Relaxed structures: Fm-3m Mg2Ge(110) on I-42d CuInS2(110)

3 cells of Mg2Ge(110) on 2 of CuInS2(110), with [1-1-2] along [1-10]; the film is strained by +1.1% and +0.1% in the plane and −0.2% along its normal. The learned potential PET-MAD placed the film on the substrate, for up to three pairs of terminations. DFT then relaxed up to 6 Å on each side of the interface, with the rest of the substrate held and the rest of the film rigid, and the same atoms of each slab alone.

The interface (24 Cu, 30 Ge, 24 In, 60 Mg and 48 S atoms), relaxed in r2SCAN+rVV10:
186
Lattice="4.4591 6.3681 0 -9.0945 6.3681 0 0 0 57.6" pbc="T T F"
S 1.046 3.769 6.907
S -1.272 10.137 6.907
S -1.075 0.843 7.031
S -3.393 7.211 7.031
In -5.427 5.997 7.639
In 1.35 5.997 7.639
Cu -0.854 2.984 7.707
Cu -3.172 9.352 7.707
Cu -4.719 3.312 8.889
Cu 2.058 3.312 8.889
S -2.435 3.916 8.976
S -4.753 10.284 8.976
In -9.027 6.399 9.056
In -2.251 6.399 9.056
S -6.765 7.344 9.196
S 0.012 7.344 9.196
S -5.639 4.064 10.882
S 1.138 4.064 10.882
In -1.183 3.179 10.991
Cu -5.688 6.367 10.991
Cu 1.089 6.367 10.991
In -3.501 9.547 10.991
S -3.504 7.072 11.116
S 3.273 7.072 11.116
S -6.908 7.072 12.828
S -0.131 7.072 12.828
Cu 0 0 12.94
In -4.547 3.184 12.94
In 2.229 3.184 12.94
Cu -2.318 6.368 12.94
S -2.231 4.072 13.053
S -4.549 10.441 13.053
S -1.072 0.888 14.771
S -3.39 7.256 14.771
Cu -1.159 3.184 14.884
In -5.706 6.368 14.884
In 1.071 6.368 14.884
Cu -3.477 9.552 14.884
S 1.028 3.888 14.997
S -1.29 10.256 14.997
S -2.36 3.888 16.715
S -4.678 10.256 16.715
In 0 0 16.827
Cu -4.547 3.184 16.827
Cu 2.23 3.184 16.827
In -2.318 6.368 16.827
S -6.778 7.256 16.94
S -0.001 7.257 16.94
S -5.619 4.072 18.658
S 1.157 4.073 18.658
In -1.159 3.184 18.771
Cu -5.706 6.368 18.771
Cu 1.071 6.368 18.771
In -3.477 9.552 18.771
S -3.519 7.072 18.884
S 3.257 7.072 18.884
S -6.908 7.072 20.602
S -0.131 7.072 20.602
Cu 0 0 20.714
In -4.547 3.184 20.714
In 2.23 3.184 20.714
Cu -2.318 6.368 20.714
S -2.231 4.072 20.827
S -4.549 10.441 20.827
S -1.072 0.888 22.545
S -3.39 7.256 22.545
Cu -1.159 3.184 22.658
In -5.706 6.368 22.658
In 1.071 6.368 22.658
Cu -3.477 9.552 22.658
S 1.028 3.888 22.771
S -1.29 10.256 22.771
S -4.771 10.328 24.351
S -2.309 3.82 24.482
In -2.282 6.271 24.536
Cu -0.008 9.453 24.504
In -0.03 0.054 24.641
Cu 2.174 3.21 24.706
S -6.795 7.267 24.746
S 0.011 7.189 24.766
In -3.244 9.594 26.124
S -5.425 4.004 26.354
S -3.603 7.12 26.496
In -1.064 3.274 26.573
Cu -5.824 6.246 26.581
S 1.253 4.047 26.677
Cu 1.053 6.332 26.656
S 3.222 7.158 26.686
S -4.471 10.367 28.068
S -2.441 4.242 28.431
Cu 4.25 6.217 28.455
Cu -3.017 6.433 28.567
S -6.942 6.746 28.629
Mg -5.065 8.177 28.605
S 0.245 7.134 28.732
In -0.572 9.588 28.808
In 1.459 4.534 29.319
Mg 0.661 1.535 30.286
Ge -1.099 3.557 30.26
Mg -5.379 5.607 30.336
Mg -3.518 10.178 30.43
Mg -1.224 6.298 30.591
Mg 1.869 7.568 30.609
Ge 3.569 5.592 30.7
Ge -3.573 7.502 30.666
Mg -5.336 7.393 32.742
Ge 1.409 2.471 32.776
Ge -6.17 4.668 32.766
Ge 0.083 6.928 32.841
Mg -2.279 8.339 32.813
Mg -3.886 3.206 32.878
Mg -0.702 4.201 32.866
Mg 2.18 5.143 32.85
Mg -8.393 6.199 32.917
Mg -0.036 1.994 35.033
Ge -2.294 3.685 35.022
Mg -4.618 5.263 35.042
Ge -3.855 7.865 35.044
Mg -6.142 9.399 35.041
Ge 3.676 5.688 35.105
Mg -1.553 6.337 35.062
Mg 1.478 7.354 35.064
Mg -3.141 10.495 35.056
Ge 1.466 2.562 37.295
Mg -3.81 3.093 37.295
Mg -0.808 4.154 37.295
Ge -6.083 4.685 37.295
Mg 2.195 5.216 37.295
Mg -8.357 6.277 37.295
Ge -0.079 6.808 37.295
Mg -5.355 7.339 37.295
Mg -2.353 8.4 37.295
Mg -0.035 2.032 39.534
Ge -2.309 3.624 39.534
Mg -4.582 5.216 39.534
Ge 3.696 5.746 39.534
Mg -1.58 6.277 39.534
Mg 1.422 7.339 39.534
Ge -3.854 7.869 39.534
Mg -6.127 9.461 39.534
Mg -3.125 10.523 39.534
Ge 1.466 2.562 41.772
Mg -3.81 3.093 41.772
Mg -0.808 4.154 41.772
Ge -6.083 4.685 41.772
Mg 2.195 5.216 41.772
Mg -8.357 6.277 41.772
Ge -0.079 6.808 41.772
Mg -5.355 7.339 41.772
Mg -2.353 8.4 41.772
Mg -0.035 2.032 44.011
Ge -2.309 3.624 44.011
Mg -4.582 5.216 44.011
Ge 3.696 5.746 44.011
Mg -1.58 6.277 44.011
Mg 1.422 7.339 44.011
Ge -3.854 7.869 44.011
Mg -6.127 9.461 44.011
Mg -3.125 10.523 44.011
Ge 1.466 2.562 46.249
Mg -3.81 3.093 46.249
Mg -0.808 4.154 46.249
Ge -6.083 4.685 46.249
Mg 2.195 5.216 46.249
Mg -8.357 6.277 46.249
Ge -0.079 6.808 46.249
Mg -5.355 7.339 46.249
Mg -2.353 8.4 46.249
Mg -0.015 2.036 48.508
Ge -2.309 3.621 48.541
Mg -4.606 5.204 48.508
Ge 3.696 5.744 48.541
Mg -1.56 6.282 48.508
Mg 1.398 7.327 48.508
Ge -3.854 7.867 48.541
Mg -6.151 9.449 48.508
Mg -3.105 10.527 48.508
Mg -3.939 3.05 50.65
Mg -0.677 4.187 50.649
Mg 2.065 5.172 50.65
Mg -8.226 6.31 50.649
Mg -5.485 7.295 50.65
Mg -2.222 8.432 50.649
Ge 1.468 2.555 50.744
Ge -6.081 4.678 50.744
Ge -0.077 6.801 50.744

The strained slab of Fm-3m Mg2Ge(110) alone (30 Ge and 60 Mg atoms), relaxed in r2SCAN+rVV10:
90
Lattice="4.4591 6.3681 0 -9.0945 6.3681 0 0 0 33.6" pbc="T T F"
Ge -2.22 3.601 6.681
Ge 3.785 5.724 6.681
Ge -3.765 7.846 6.681
Mg -0.074 1.972 6.804
Mg -4.366 5.23 6.803
Mg -1.619 6.217 6.804
Mg 1.638 7.352 6.803
Mg -5.911 9.475 6.804
Mg -3.164 10.463 6.803
Ge 1.555 2.541 8.913
Mg -3.696 3.081 8.948
Mg -0.743 4.123 8.948
Ge -5.994 4.663 8.913
Mg 2.308 5.204 8.948
Mg -8.293 6.246 8.948
Ge 0.01 6.786 8.913
Mg -5.241 7.327 8.948
Mg -2.288 8.369 8.947
Mg 0.041 2.015 11.193
Ge -2.221 3.605 11.215
Mg -4.482 5.196 11.193
Ge 3.784 5.728 11.215
Mg -1.504 6.26 11.193
Mg 1.522 7.318 11.193
Ge -3.766 7.851 11.215
Mg -6.027 9.441 11.193
Mg -3.05 10.506 11.193
Ge 1.553 2.547 13.433
Mg -3.723 3.078 13.433
Mg -0.721 4.139 13.433
Ge -5.996 4.67 13.433
Mg 2.282 5.2 13.433
Mg -8.27 6.262 13.433
Ge 0.008 6.792 13.433
Mg -5.268 7.323 13.433
Mg -2.266 8.384 13.433
Mg 0.052 2.016 15.672
Ge -2.222 3.608 15.672
Mg -4.495 5.2 15.672
Ge 3.783 5.731 15.672
Mg -1.493 6.262 15.672
Mg 1.509 7.323 15.672
Ge -3.767 7.854 15.672
Mg -6.04 9.446 15.672
Mg -3.038 10.507 15.672
Ge 1.553 2.547 17.91
Mg -3.723 3.078 17.91
Mg -0.721 4.139 17.91
Ge -5.996 4.67 17.91
Mg 2.282 5.2 17.91
Mg -8.27 6.262 17.91
Ge 0.008 6.792 17.91
Mg -5.268 7.323 17.91
Mg -2.266 8.384 17.91
Mg 0.052 2.016 20.149
Ge -2.222 3.608 20.149
Mg -4.495 5.2 20.149
Ge 3.783 5.731 20.149
Mg -1.493 6.262 20.149
Mg 1.509 7.323 20.149
Ge -3.767 7.854 20.149
Mg -6.04 9.446 20.149
Mg -3.038 10.507 20.149
Ge 1.553 2.547 22.387
Mg -3.723 3.078 22.387
Mg -0.721 4.139 22.387
Ge -5.996 4.67 22.387
Mg 2.282 5.2 22.387
Mg -8.27 6.262 22.387
Ge 0.008 6.792 22.387
Mg -5.268 7.323 22.387
Mg -2.266 8.384 22.387
Mg 0.072 2.021 24.646
Mg -4.519 5.189 24.646
Mg -1.473 6.266 24.646
Mg 1.485 7.311 24.646
Mg -6.064 9.434 24.646
Mg -3.018 10.512 24.646
Ge -2.222 3.606 24.679
Ge 3.783 5.729 24.679
Ge -3.767 7.851 24.679
Mg -3.852 3.034 26.788
Mg -0.59 4.172 26.787
Mg 2.152 5.157 26.788
Mg -8.139 6.294 26.787
Mg -5.398 7.28 26.788
Mg -2.135 8.417 26.787
Ge 1.555 2.54 26.882
Ge -5.994 4.663 26.882
Ge 0.01 6.785 26.882
